Relaxed point defects in YAl3O6 (C2/c)

Each is one defect in a periodic cell, named by the atoms that it adds and removes. Nearby atoms may have rearranged, and its site needn't be the most stable one. Unless it was free, the lattice is the bulk crystal's, which may come from another functional.

One interstitial Al atom (Al25O48Y8, charge +4, atomic moments summing to 0.9 μB), loosely relaxed in r2SCAN:
81
Lattice="-7.8533 0 -6.0868 1.9041 -8.5236 -4.8953 -1.9041 -8.5236 4.8953" pbc="T T T"
Y -6.343 -7.079 -9.763
O -5.667 -9.24 -8.44
O -6.174 -12.044 -7.851
O -5.391 -6.697 -7.679
Al -7.391 -13.551 -7.273
Al -4.63 -11.715 -7.041
Al -4.939 -8.506 -7.046
Al -2.319 -9.262 -6.698
O -4.102 -10.11 -6.449
O -3.794 -7.573 -6.024
O -6.308 -8.21 -5.854
O -4.325 -12.85 -5.751
Al -5.341 -6.463 -5.83
O -4.452 -4.633 -5.833
O -6.879 -5.387 -5.68
O -7.109 -13.553 -5.347
O -6.906 -10.827 -5.207
O 0.615 -8.816 -5.212
O -6.727 -2.779 -5.129
Al -8.31 -12.078 -4.882
O -2.225 -9.269 -4.801
Al -5.502 -13.541 -4.668
Al -5.811 -4.391 -4.656
Al -6.211 -1.137 -4.591
Al -6.269 -9.38 -4.478
O -2.029 -6.597 -4.52
Al -3.377 -7.798 -4.187
Y -3.291 -2.7 -4.21
Y -3.437 -11.21 -4.14
Al -0.616 -9.314 -4.09
O -4.792 -15.031 -4.008
O -5.061 -6.334 -4.044
Al -1.403 -5.163 -3.794
O -4.689 -9.236 -3.707
O -4.733 -0.703 -3.69
O -7.515 -8.769 -3.434
O -5.228 -12.486 -3.288
O -0.137 -10.807 -3.346
O -5.196 -3.707 -3.191
O 0.219 -5.082 -3.09
O -8.091 -12.068 -2.946
O -0.352 -8.204 -2.752
O -2.613 -13.009 -2.705
O -7.925 -6.235 -2.691
O -2.615 -4.516 -2.709
O -3.19 -16.286 -2.304
O -3.217 -7.702 -2.327
Al -6.473 -11.912 -2.229
O -2.942 -1.94 -2.1
O -3.03 -10.442 -2.023
Al -7.272 -7.708 -2.035
Y -4.528 -5.729 -1.895
Y -4.317 -14.288 -1.779
Al -4.459 -9.227 -1.786
Al -1.584 -7.597 -1.664
Al -1.552 -16.184 -1.632
O -5.886 -10.485 -1.416
Al -2.425 -3.416 -1.354
Al -2.384 -11.917 -1.345
O -5.671 -7.769 -1.313
Al 0.248 -4.859 -1.252
Y 0.313 -10.072 -1.231
O -8.426 -8.491 -0.959
O -0.933 -14.747 -0.898
O -1.012 -6.139 -0.931
O -0.762 -12.058 -0.696
O -0.809 -3.462 -0.615
O -3.585 -12.577 -0.261
O -1.298 -8.71 -0.308
O -3.64 -3.961 -0.262
O -4.146 -9.237 0.134
O -4.07 -6.534 0.348
Al -5.376 -7.821 0.608
Al -2.508 -9.365 0.759
Al -3.355 -5.096 1.049
Y -0.526 -6.991 1.23
Al -0.727 -3.435 1.305
O -1.903 -10.855 1.454
O -1.7 -5.008 1.697
O -2.288 -8.271 2.121
Y -1.462 -10.057 3.528

O in place of one Y atom (Al24O49Y7, charge +1, atomic moments summing to 1.7 μB), loosely relaxed in r2SCAN:
80
Lattice="-7.8533 0 -6.0868 1.9041 -8.5236 -4.8953 -1.9041 -8.5236 4.8953" pbc="T T T"
O -5.578 -8.899 -8.113
O -6.123 -12.009 -7.853
Al -7.259 -13.386 -7.483
O -5.885 -6.11 -7.486
Al -4.507 -11.911 -7.149
Al -5.329 -7.727 -6.882
Al -2.51 -9.277 -6.698
O -3.891 -10.498 -6.368
O -3.726 -7.784 -6.177
O -4.359 -13.103 -5.852
O -4.342 -4.614 -5.885
O -6.555 -8.265 -5.775
O -8.007 -14.881 -5.52
O -7.156 -13.712 -5.444
O -7.117 -5.001 -5.383
O 0.58 -8.988 -5.29
O -6.957 -10.907 -5.161
O -6.903 -2.305 -5.149
Al -8.305 -3.474 -4.915
O -2.203 -9.291 -4.771
Al -5.428 -13.749 -4.661
Al -5.5 -5.142 -4.688
O -2.022 -6.593 -4.552
Al -6.312 -9.424 -4.47
Al -6.341 -0.801 -4.433
Y -3.454 -11.224 -4.255
Al -3.44 -7.813 -4.252
Y -3.467 -2.703 -4.256
Al -0.569 -9.4 -4.064
O -4.859 -6.59 -3.971
O -4.855 -15.168 -3.923
O -4.702 -9.304 -3.757
Al -1.423 -5.144 -3.795
O -4.703 -0.751 -3.734
O -5.256 -12.558 -3.397
O 0.018 -10.902 -3.372
O -7.513 -8.781 -3.387
O -5.229 -3.997 -3.378
O 0.171 -4.841 -3.119
O -8.056 -11.999 -2.927
O -0.398 -8.415 -2.673
O -7.879 -6.189 -2.729
O -2.636 -4.561 -2.682
O -2.591 -13.174 -2.621
Y -9.246 -10.034 -2.36
O -3.153 -16.277 -2.293
Al -6.431 -11.93 -2.267
O -3.179 -7.784 -2.334
O -3.018 -10.507 -2.112
Al -7.234 -7.671 -2.051
O -3.043 -1.968 -2.145
Y -4.421 -14.365 -1.779
Al -4.411 -9.271 -1.822
Y -4.409 -5.836 -1.835
Al -1.547 -7.673 -1.662
Al -1.583 -16.295 -1.549
O -5.793 -10.504 -1.521
Al -2.401 -11.943 -1.365
Al -2.408 -3.39 -1.376
Y 0.43 -10.021 -1.276
O -5.644 -7.78 -1.326
Al 0.41 -4.926 -1.249
O -8.393 -8.342 -0.966
O -0.887 -6.207 -0.975
O -0.71 -14.757 -0.712
O -0.764 -12.087 -0.689
O -0.778 -3.496 -0.707
O -1.335 -8.725 -0.254
O -3.615 -3.986 -0.251
O -3.599 -12.531 -0.239
O -4.15 -9.265 0.122
O -3.99 -6.585 0.296
Al -5.368 -7.817 0.621
Al -2.556 -9.269 0.844
Al -3.367 -5.152 1.04
Y -0.461 -6.991 1.175
Al -0.623 -11.916 1.269
O -1.938 -10.72 1.56
O -1.753 -5.067 1.742
O -2.285 -8.097 2.152

O in place of one Y atom (Al24O49Y7, charge -1), loosely relaxed in r2SCAN:
80
Lattice="-7.8533 0 -6.0868 1.9041 -8.5236 -4.8953 -1.9041 -8.5236 4.8953" pbc="T T T"
O -5.554 -9.031 -8.108
O -6.196 -12.08 -7.828
O -5.872 -6.168 -7.798
Al -4.565 -11.93 -7.153
Al -5.305 -7.756 -6.992
Al -2.491 -9.294 -6.718
O -3.88 -10.529 -6.37
O -3.735 -7.77 -6.209
O -4.351 -13.121 -5.859
O -4.269 -4.587 -5.858
O -6.519 -8.196 -5.822
O -7.041 -5.105 -5.492
O 0.562 -8.951 -5.362
O -6.949 -10.857 -5.163
O -6.944 -2.399 -5.144
O -7.168 -13.648 -5.023
O -2.198 -9.278 -4.783
Al -5.464 -5.142 -4.715
Al -5.397 -13.694 -4.619
Al -6.289 -9.373 -4.504
O -2.053 -6.602 -4.545
Al -6.343 -0.901 -4.467
O -7.665 -14.909 -4.378
Al -3.451 -7.8 -4.264
Y -3.453 -2.732 -4.267
Y -3.396 -11.215 -4.242
Al -0.541 -9.346 -4.107
O -4.856 -6.582 -3.958
O -4.81 -15.124 -3.891
O -4.686 -9.284 -3.763
Al -1.388 -5.162 -3.828
O -4.713 -0.776 -3.756
O -5.205 -12.486 -3.375
O -0.02 -10.871 -3.397
O -7.477 -8.725 -3.418
O -5.269 -3.995 -3.393
O 0.122 -4.791 -3.086
O -8.045 -11.988 -2.895
O -2.639 -12.967 -2.786
O -0.38 -8.397 -2.686
O -8.011 -6.218 -2.659
O -2.645 -4.564 -2.747
Y -9.273 -10.021 -2.371
O -3.163 -16.347 -2.32
Al -6.412 -11.924 -2.252
O -3.182 -7.774 -2.325
O -3.059 -2.009 -2.167
O -3 -10.46 -2.07
Al -7.284 -7.672 -2.013
Y -4.304 -14.372 -1.769
Al -4.412 -9.257 -1.812
Y -4.412 -5.824 -1.821
Al -1.543 -7.678 -1.671
Al -1.539 -16.167 -1.592
O -5.79 -10.485 -1.511
Al 0.343 -13.558 -1.375
Al -2.374 -11.934 -1.38
Al -2.4 -3.421 -1.416
Y 0.419 -10.061 -1.286
O -5.66 -7.761 -1.314
Al 0.363 -4.912 -1.275
O -1.142 -14.556 -1.173
O -8.387 -8.454 -0.976
O -0.924 -6.205 -0.983
O -0.754 -12.047 -0.662
O -0.792 -3.503 -0.705
O -3.572 -12.558 -0.282
O -1.314 -8.735 -0.273
O -3.597 -4.043 -0.31
O -4.141 -9.269 0.124
O -3.987 -6.592 0.324
Al -5.366 -7.825 0.645
Al -2.532 -9.292 0.832
Al -3.352 -5.154 1.054
Y -0.465 -6.99 1.188
Al -0.523 -3.509 1.204
Al -0.591 -11.962 1.287
O -1.905 -10.727 1.551
O -1.691 -5.006 1.629
O -2.25 -8.142 2.12

O in place of one Y atom (Al24O49Y7, charge -3), loosely relaxed in r2SCAN:
80
Lattice="-7.8533 0 -6.0868 1.9041 -8.5236 -4.8953 -1.9041 -8.5236 4.8953" pbc="T T T"
O -5.564 -8.924 -8.098
O -6.14 -12.032 -7.828
O -5.738 -5.986 -7.353
Al -7.266 -4.979 -7.242
Al -4.538 -11.971 -7.12
Al -5.374 -7.615 -6.975
Al -2.504 -9.314 -6.706
O -3.851 -10.562 -6.372
O -3.768 -7.845 -6.234
O -4.313 -13.121 -5.791
O -6.544 -8.147 -5.78
O -4.212 -4.446 -5.72
O -7.128 -13.398 -5.451
O 0.556 -8.894 -5.356
O -7.067 -4.976 -5.315
O -6.864 -10.756 -5.217
O -6.908 -2.339 -5.13
Al -8.223 -11.959 -4.894
Y -8.319 -6.957 -4.85
Al -8.306 -3.529 -4.862
O -2.201 -9.302 -4.789
Al -5.588 -13.707 -4.706
O -2.238 -6.571 -4.683
Al -5.441 -5.15 -4.698
Al -6.265 -9.308 -4.499
Al -6.349 -0.84 -4.433
Y -3.433 -11.279 -4.256
Al -3.487 -7.817 -4.294
Y -3.421 -2.746 -4.247
Al -0.543 -9.388 -4.132
O -4.885 -15.143 -3.986
O -4.887 -6.608 -3.939
Al -1.398 -5.28 -3.867
O -4.663 -9.274 -3.755
O -4.694 -0.797 -3.751
O -5.271 -12.562 -3.374
O 0.047 -10.881 -3.446
O -7.45 -8.741 -3.373
O 0.074 -6.186 -3.434
O -5.212 -4.045 -3.32
O 0.21 -4.717 -3.014
O -7.977 -11.898 -2.914
O -2.721 -12.961 -2.784
O -0.443 -8.5 -2.679
O -7.925 -6.217 -2.673
O -2.566 -4.644 -2.692
Y -9.255 -10.021 -2.374
O -3.19 -16.348 -2.333
O -3.132 -7.733 -2.315
Al -6.39 -11.91 -2.214
O -3.016 -10.469 -2.09
O -3.03 -2.06 -2.119
Al -7.249 -7.668 -1.991
Y -4.461 -14.382 -1.859
Al -4.368 -9.246 -1.801
Y -4.385 -5.818 -1.768
Al -1.469 -7.609 -1.664
Al -1.55 -16.154 -1.631
O -5.731 -10.469 -1.509
O -1.13 -14.51 -1.411
Al -2.395 -11.935 -1.382
Al -2.337 -3.482 -1.363
Y 0.456 -10.044 -1.305
O -5.617 -7.774 -1.3
Al 0.429 -13.527 -1.212
O -8.379 -8.407 -0.957
O -0.815 -6.192 -0.887
O -0.773 -11.945 -0.738
O -0.703 -3.506 -0.712
O -1.302 -8.701 -0.272
O -3.523 -12.561 -0.225
O -3.536 -4.091 -0.238
O -4.1 -9.284 0.145
O -3.987 -6.593 0.391
Al -5.372 -7.823 0.65
Al -2.471 -9.341 0.823
Al -3.324 -5.192 1.21
O -1.796 -10.773 1.521
O -1.638 -4.977 1.671
O -2.235 -8.214 2.141

O in place of one Y atom (Al24O49Y7, charge -5), loosely relaxed in r2SCAN:
80
Lattice="-7.8533 0 -6.0868 1.9041 -8.5236 -4.8953 -1.9041 -8.5236 4.8953" pbc="T T T"
O -5.58 -8.839 -8.215
O -6.04 -12.067 -7.857
Y -7.216 -10.183 -7.355
Al -7.245 -4.954 -7.406
O -5.68 -5.967 -7.299
Al -4.447 -12.001 -7.149
Al -5.363 -7.62 -6.999
Al -2.467 -9.29 -6.707
O -3.831 -10.56 -6.402
O -3.772 -7.883 -6.27
O -6.553 -8.242 -5.866
O -4.244 -13.121 -5.803
O -4.203 -4.374 -5.759
O -7.072 -13.382 -5.447
O 0.548 -8.894 -5.281
O -7.063 -4.942 -5.328
O -6.883 -10.796 -5.153
O -6.783 -2.344 -5.146
Al -8.316 -11.996 -4.867
Y -8.294 -6.892 -4.906
Al -8.229 -3.498 -4.908
O -2.183 -9.249 -4.779
Al -5.423 -5.141 -4.771
Al -5.536 -13.659 -4.719
O -2.477 -6.4 -4.749
Al -6.289 -9.315 -4.51
Al -6.296 -0.824 -4.463
Al -3.51 -7.799 -4.325
Y -3.294 -2.794 -4.282
Y -3.377 -11.216 -4.238
O -4.877 -15.103 -3.982
O -5.005 -6.641 -3.993
Al -0.527 -9.124 -3.918
O -4.682 -9.278 -3.79
Al -1.196 -5.512 -3.808
O -4.671 -0.756 -3.741
O 0.259 -10.788 -3.514
O -5.24 -12.508 -3.384
O -7.456 -8.701 -3.403
O -0.631 -7.229 -3.408
O -5.127 -4.072 -3.347
O 0.264 -4.747 -3.109
O -7.978 -11.877 -2.92
O -2.65 -12.94 -2.791
O -7.951 -6.201 -2.665
O -2.477 -4.684 -2.686
Y -9.295 -9.985 -2.379
O -3.183 -7.743 -2.351
O -3.172 -16.303 -2.307
Al -6.389 -11.837 -2.243
O -0.928 -9.241 -2.211
O -3.004 -2.053 -2.164
O -3.198 -10.558 -2.057
Al -7.247 -7.64 -2.021
Y -4.45 -14.31 -1.846
Al -4.39 -9.208 -1.802
Al -1.389 -7.614 -1.786
Y -4.317 -5.827 -1.848
Al -1.569 -16.123 -1.503
O -5.79 -10.392 -1.505
Al -2.376 -11.925 -1.354
Al -2.281 -3.465 -1.41
O -5.628 -7.735 -1.312
O -1.164 -14.505 -1.153
Al 0.404 -13.552 -1.166
O -8.361 -8.394 -0.983
O -0.7 -6.168 -0.964
O -0.736 -11.957 -0.751
O -0.66 -3.485 -0.75
O -3.504 -4.036 -0.286
O -3.447 -12.638 -0.198
O -1.5 -8.284 -0.11
O -4.13 -9.236 0.164
O -4.015 -6.542 0.367
Al -5.378 -7.785 0.653
Al -2.514 -9.191 0.884
Al -3.319 -5.132 1.109
O -1.797 -10.653 1.469
O -1.682 -4.98 1.709
O -2.253 -8.166 2.284

O in place of one Y atom (Al24O49Y7, charge -2, atomic moments summing to 0.9 μB), loosely relaxed in r2SCAN:
80
Lattice="-7.8533 0 -6.0868 1.9041 -8.5236 -4.8953 -1.9041 -8.5236 4.8953" pbc="T T T"
O -5.576 -9.051 -8.086
O -4.779 -6.26 -8.097
O -6.191 -12.046 -7.846
O -6.123 -6.183 -7.399
Al -4.581 -11.949 -7.143
Al -5.321 -7.75 -6.985
Al -2.502 -9.301 -6.726
O -3.871 -10.547 -6.391
O -3.737 -7.847 -6.19
O -4.374 -13.106 -5.83
O -6.539 -8.213 -5.797
O -4.312 -4.531 -5.829
O -7.126 -13.363 -5.477
O 0.551 -8.947 -5.364
O -7.135 -5.008 -5.391
O -6.986 -10.805 -5.189
O -6.944 -2.361 -5.175
O -2.2 -9.312 -4.793
Al -5.595 -13.716 -4.655
Al -5.514 -5.141 -4.72
O -2.065 -6.609 -4.61
Al -6.304 -9.36 -4.495
Al -6.369 -0.869 -4.461
Y -3.451 -11.277 -4.288
Al -3.448 -7.817 -4.287
Y -3.493 -2.748 -4.295
O -4.641 -15.058 -4.055
Al -0.555 -9.361 -4.113
O -4.859 -6.581 -3.99
Al -1.399 -5.178 -3.881
O -4.696 -9.294 -3.783
O -4.722 -0.762 -3.771
O -5.247 -12.481 -3.41
O -0.003 -10.872 -3.423
O -7.492 -8.761 -3.385
O -5.277 -4.02 -3.374
O 0.147 -4.859 -3.137
O -8.052 -12.022 -2.932
O -2.669 -13.042 -2.791
O -2.634 -4.59 -2.758
O -0.414 -8.392 -2.701
O -7.937 -6.228 -2.72
Y -9.272 -10.024 -2.387
O -3.182 -7.775 -2.358
O -3.164 -16.338 -2.347
Al -6.434 -11.922 -2.27
O -3.066 -2.02 -2.19
O -3.048 -10.489 -2.133
Al -7.273 -7.677 -2.008
Y -4.461 -14.393 -1.875
Al -4.419 -9.272 -1.852
Y -4.447 -5.824 -1.827
Al -1.557 -7.657 -1.67
Al -1.552 -16.17 -1.596
O -5.811 -10.481 -1.534
Al -2.429 -11.949 -1.427
O -5.628 -7.795 -1.355
Al -2.41 -3.434 -1.435
Y 0.391 -10.054 -1.299
Al 0.355 -4.884 -1.287
Al 0.419 -13.531 -1.241
O -1.084 -14.577 -1.142
O -8.408 -8.393 -0.956
O -0.934 -6.188 -0.97
O -0.829 -11.964 -0.74
O -0.798 -3.492 -0.738
O -3.612 -12.555 -0.306
O -1.338 -8.727 -0.284
O -3.599 -4.054 -0.317
O -4.134 -9.302 0.106
O -3.884 -6.633 0.287
Al -5.312 -7.833 0.608
Al -2.525 -9.331 0.824
Al -3.342 -5.168 1.048
Al -0.538 -12.034 1.193
Y -0.486 -6.974 1.197
Al -0.507 -3.526 1.216
O -1.885 -10.774 1.532
O -1.714 -5.006 1.68
O -2.26 -8.188 2.13

O in place of one Y atom (Al24O49Y7, charge -4, atomic moments summing to 0.9 μB), loosely relaxed in r2SCAN:
80
Lattice="-7.8533 0 -6.0868 1.9041 -8.5236 -4.8953 -1.9041 -8.5236 4.8953" pbc="T T T"
O -5.468 -8.996 -8.051
O -6.102 -12.054 -7.833
Al -7.264 -4.969 -7.367
Y -7.303 -10.147 -7.283
O -5.735 -6.031 -7.342
Al -4.493 -11.973 -7.131
Al -5.364 -7.657 -6.964
Al -2.48 -9.28 -6.693
O -3.801 -10.572 -6.358
O -3.754 -7.859 -6.228
O -4.277 -13.127 -5.809
O -6.539 -8.226 -5.788
O -4.229 -4.414 -5.743
O -7.092 -13.411 -5.441
O 0.585 -8.902 -5.338
O -7.088 -4.97 -5.338
O -6.862 -10.812 -5.12
O -6.893 -2.339 -5.137
Al -8.312 -3.525 -4.886
Al -8.303 -12.018 -4.839
Al -5.551 -13.684 -4.718
O -2.166 -9.235 -4.743
O -2.539 -6.32 -4.686
Al -5.459 -5.145 -4.735
Al -6.275 -9.333 -4.462
Al -6.31 -0.853 -4.436
Al -3.531 -7.788 -4.294
Y -3.379 -11.239 -4.244
Y -3.367 -2.762 -4.244
O -4.87 -15.126 -3.989
Al -0.487 -9.277 -4.035
O -5.008 -6.632 -3.942
O -4.659 -9.281 -3.761
Al -1.288 -5.244 -3.809
O -4.657 -0.78 -3.753
O -0.926 -7.001 -3.643
O 0.025 -10.897 -3.474
O -5.237 -12.549 -3.371
O -7.461 -8.742 -3.361
O -5.186 -4.046 -3.345
O 0.238 -4.738 -3.073
O -7.974 -11.907 -2.887
O -2.676 -12.958 -2.783
O -7.943 -6.224 -2.686
O -2.545 -4.576 -2.69
O -0.181 -8.654 -2.453
Y -9.255 -10.016 -2.378
O -3.177 -16.301 -2.305
O -3.145 -7.76 -2.344
Al -6.378 -11.878 -2.23
O -2.998 -10.465 -2.091
O -3.017 -2.01 -2.12
Al -7.247 -7.654 -1.998
Y -4.466 -14.327 -1.885
Al -4.343 -9.229 -1.798
Al -1.389 -7.587 -1.834
Y -4.349 -5.812 -1.813
Al -1.54 -16.131 -1.578
O -5.708 -10.45 -1.516
Al -2.361 -11.925 -1.378
Al -2.321 -3.424 -1.365
O -5.613 -7.758 -1.308
O -1.143 -14.511 -1.22
Al 0.425 -13.557 -1.178
O -0.778 -6.18 -0.966
O -8.36 -8.399 -0.944
O -0.751 -11.955 -0.72
O -0.699 -3.484 -0.719
O -1.356 -8.588 -0.293
O -3.538 -4.06 -0.273
O -3.49 -12.531 -0.222
O -4.099 -9.256 0.145
O -3.995 -6.566 0.365
Al -5.365 -7.806 0.643
Al -2.467 -9.26 0.82
Al -3.322 -5.154 1.135
Y -0.456 -6.944 1.164
O -1.774 -10.678 1.519
O -1.669 -5.001 1.691
O -2.246 -8.133 2.147

O in place of one Al atom (Al23O49Y8, charge +1), loosely relaxed in r2SCAN:
80
Lattice="-7.8533 0 -6.0868 1.9041 -8.5236 -4.8953 -1.9041 -8.5236 4.8953" pbc="T T T"
O -5.681 -8.854 -8.307
O -6.147 -12.015 -7.814
O -5.517 -6.51 -7.569
Al -7.371 -13.501 -7.318
Al -4.512 -11.913 -7.167
Y -7.398 -10.043 -7.249
O -5.315 -7.649 -7.063
Al -2.504 -9.264 -6.734
O -3.903 -10.463 -6.436
O -3.565 -7.765 -6.182
O -4.277 -13.051 -5.844
O -6.726 -8.28 -5.791
O -4.269 -4.557 -5.843
O -7.073 -5.02 -5.465
O -7.106 -13.57 -5.349
O 0.593 -8.778 -5.218
O -6.975 -2.272 -5.153
O -6.919 -10.853 -5.111
Al -8.318 -12.063 -4.853
O -2.209 -9.299 -4.781
Al -5.456 -13.649 -4.718
Al -5.47 -5.15 -4.726
O -2.037 -6.585 -4.558
Al -6.251 -0.843 -4.472
Al -6.292 -9.364 -4.449
Y -3.465 -11.226 -4.271
Al -3.461 -7.79 -4.252
Y -3.445 -2.718 -4.291
Al -0.609 -9.364 -4.077
O -4.816 -15.091 -3.997
O -4.862 -6.586 -3.965
O -4.685 -9.268 -3.762
Y 1.393 -7.01 -3.8
Al -1.426 -5.132 -3.83
O -4.675 -0.746 -3.764
O -5.244 -12.522 -3.381
O -5.238 -3.986 -3.413
O 0.002 -10.799 -3.32
O -7.493 -8.783 -3.319
O 0.201 -5.074 -3.083
O -8.074 -12.131 -2.895
O -0.342 -8.192 -2.782
O -2.618 -13.065 -2.711
O -7.88 -6.186 -2.729
O -2.613 -4.533 -2.7
O -3.143 -16.282 -2.372
Al -6.429 -11.928 -2.255
O -3.168 -7.764 -2.345
O -3.011 -1.922 -2.157
O -3.027 -10.479 -2.122
Al -7.237 -7.633 -2.008
Y -4.387 -14.332 -1.841
Al -4.408 -9.259 -1.821
Y -4.409 -5.811 -1.831
Al -1.55 -16.187 -1.683
Al -1.558 -7.646 -1.658
O -5.843 -10.464 -1.528
Al -2.376 -11.92 -1.396
Al -2.445 -3.358 -1.4
O -5.629 -7.766 -1.314
Al 0.244 -4.808 -1.179
O -0.911 -14.739 -0.947
O -8.442 -8.226 -0.887
O -0.921 -6.189 -0.931
O -0.761 -12.04 -0.683
O -0.836 -3.422 -0.679
O -1.347 -8.795 -0.344
O -3.603 -3.963 -0.266
O -3.552 -12.507 -0.248
O -4.121 -9.289 0.105
O -3.914 -6.574 0.307
Al -5.326 -7.78 0.615
Al -2.507 -9.408 0.797
Al -3.337 -5.109 1.046
Y -0.5 -6.959 1.22
Al -0.527 -3.464 1.28
O -1.857 -10.85 1.548
O -1.712 -4.978 1.728
O -2.243 -8.278 2.129
Y -1.421 -10.024 3.654

O in place of one Al atom (Al23O49Y8, charge -1), loosely relaxed in r2SCAN:
80
Lattice="-7.8533 0 -6.0868 1.9041 -8.5236 -4.8953 -1.9041 -8.5236 4.8953" pbc="T T T"
Y -6.38 -7.09 -9.707
O -5.722 -8.823 -8.38
O -6.128 -12.036 -7.825
O -6.262 -6.276 -7.534
Y -7.263 -9.978 -7.382
Al -4.492 -11.982 -7.183
Al -2.536 -9.272 -6.709
O -3.878 -10.546 -6.434
O -5.688 -6.942 -6.438
O -3.497 -7.852 -6.107
O -4.25 -13.122 -5.858
O -6.64 -8.031 -5.87
O -4.297 -4.599 -5.881
O -7.149 -4.994 -5.378
O -7.077 -13.521 -5.341
O -6.911 -10.703 -5.226
O 0.621 -8.828 -5.204
O -6.878 -2.334 -5.196
Al -8.287 -12.014 -4.878
Al -5.485 -5.256 -4.777
Al -8.299 -3.502 -4.833
Al -5.438 -13.669 -4.715
O -2.168 -9.402 -4.733
Al -6.226 -9.262 -4.524
O -1.969 -6.597 -4.491
Al -6.317 -0.854 -4.426
Y -3.442 -11.256 -4.275
Al -3.385 -7.832 -4.291
Y -3.483 -2.736 -4.273
Al -0.572 -9.417 -4.075
O -4.837 -15.12 -3.991
O -4.82 -6.631 -3.932
O -4.659 -9.299 -3.77
Al -1.39 -5.118 -3.82
O -4.683 -0.769 -3.768
O -5.232 -12.499 -3.424
O 0.058 -10.855 -3.352
O -7.449 -8.717 -3.404
O -5.238 -4.071 -3.44
O 0.213 -5.025 -3.095
O -8.027 -12.029 -2.946
O -0.385 -8.252 -2.766
O -2.64 -13.105 -2.704
O -7.887 -6.191 -2.71
O -2.611 -4.521 -2.715
O -3.09 -16.3 -2.391
Y -9.219 -10.056 -2.416
Al -6.403 -11.937 -2.271
O -3.163 -7.818 -2.331
O -3.019 -1.947 -2.152
O -3.001 -10.511 -2.117
Al -7.219 -7.643 -2.021
Y -4.366 -5.842 -1.853
Y -4.46 -14.497 -1.789
Al -4.384 -9.288 -1.825
Al -1.531 -16.2 -1.624
Al -1.564 -7.661 -1.636
O -5.79 -10.496 -1.527
Al -2.379 -11.963 -1.388
Al -2.407 -3.373 -1.395
O -5.617 -7.79 -1.316
Al 0.458 -13.515 -1.192
Al 0.308 -4.914 -1.189
O -0.888 -14.771 -0.882
O -8.408 -8.289 -0.931
O -1.064 -6.16 -0.903
O -0.753 -12.05 -0.695
O -0.783 -3.456 -0.711
O -1.281 -8.771 -0.296
O -3.573 -3.985 -0.262
O -3.574 -12.508 -0.24
O -4.1 -9.303 0.105
O -3.923 -6.591 0.294
Al -5.332 -7.808 0.62
Al -2.486 -9.403 0.8
Al -3.355 -5.134 1.053
Y -0.593 -6.924 1.257
O -1.843 -10.838 1.537
O -1.749 -5.01 1.768
O -2.244 -8.279 2.146

O in place of one Al atom (Al23O49Y8, charge -3), loosely relaxed in r2SCAN:
80
Lattice="-7.8533 0 -6.0868 1.9041 -8.5236 -4.8953 -1.9041 -8.5236 4.8953" pbc="T T T"
Y -6.41 -6.891 -9.776
O -5.572 -8.805 -8.215
O -6.089 -12.108 -7.89
O -5.874 -6.198 -7.612
Y -7.379 -10.218 -7.27
Al -7.31 -4.996 -7.336
Al -4.558 -11.881 -7.08
Al -5.337 -7.672 -6.901
Al -2.516 -9.237 -6.708
O -3.855 -10.437 -6.425
O -3.72 -7.769 -6.201
O -4.241 -13.029 -5.768
O -6.523 -8.168 -5.736
O -4.199 -4.52 -5.731
O -6.947 -13.825 -5.536
O -6.295 -10.824 -5.435
O -7.047 -5.054 -5.361
O 0.607 -8.842 -5.266
O -6.927 -2.338 -5.134
Y -8.299 -6.989 -4.884
Al -8.307 -3.575 -4.87
O -2.198 -9.249 -4.754
Al -5.483 -13.642 -4.689
Al -5.45 -5.096 -4.653
O -2.055 -6.561 -4.613
Al -6.198 -9.392 -4.508
Al -6.307 -0.877 -4.462
Y -3.475 -11.22 -4.301
Al -3.412 -7.762 -4.246
Y -3.369 -2.692 -4.217
Al -0.559 -9.403 -4.104
O -4.81 -15.082 -3.947
O -4.797 -6.544 -3.939
Al -1.402 -5.143 -3.839
O -4.68 -0.729 -3.785
O -4.629 -9.217 -3.726
O 0.075 -10.853 -3.419
O -7.438 -8.93 -3.356
O -5.246 -12.543 -3.324
O -5.235 -3.966 -3.317
O 0.088 -5.273 -3.028
O -2.653 -13.064 -2.772
O -0.326 -8.281 -2.78
O -7.841 -6.292 -2.827
O -2.639 -4.563 -2.734
O -8.06 -12.041 -2.643
Y -9.244 -10.199 -2.455
O -3.148 -16.326 -2.35
O -3.12 -7.741 -2.318
Al -6.421 -11.933 -2.185
O -3.004 -10.491 -2.138
Al -7.252 -7.726 -2.058
O -3.188 -2.003 -2.055
Y -4.384 -14.322 -1.832
Al -4.374 -9.252 -1.824
Y -4.399 -5.772 -1.807
Al -1.52 -16.224 -1.675
Al -1.489 -7.677 -1.646
O -5.747 -10.48 -1.493
Al -2.326 -11.943 -1.433
Al -2.317 -3.382 -1.441
O -5.643 -7.758 -1.333
Al 0.469 -13.535 -1.221
O -0.97 -14.752 -0.965
O -0.678 -12.059 -1.008
O -8.433 -8.332 -0.938
O -0.895 -6.261 -0.847
O -0.757 -3.585 -0.659
O -3.5 -12.517 -0.273
O -1.3 -8.847 -0.34
O -3.532 -3.991 -0.294
O -4.111 -9.215 0.064
O -3.966 -6.559 0.314
Al -5.359 -7.772 0.604
Al -2.518 -9.378 0.803
Al -3.312 -5.116 1.038
O -1.635 -10.85 1.368
O -1.698 -5.064 1.705
O -3.057 -10.761 1.99
O -2.211 -8.206 2.077
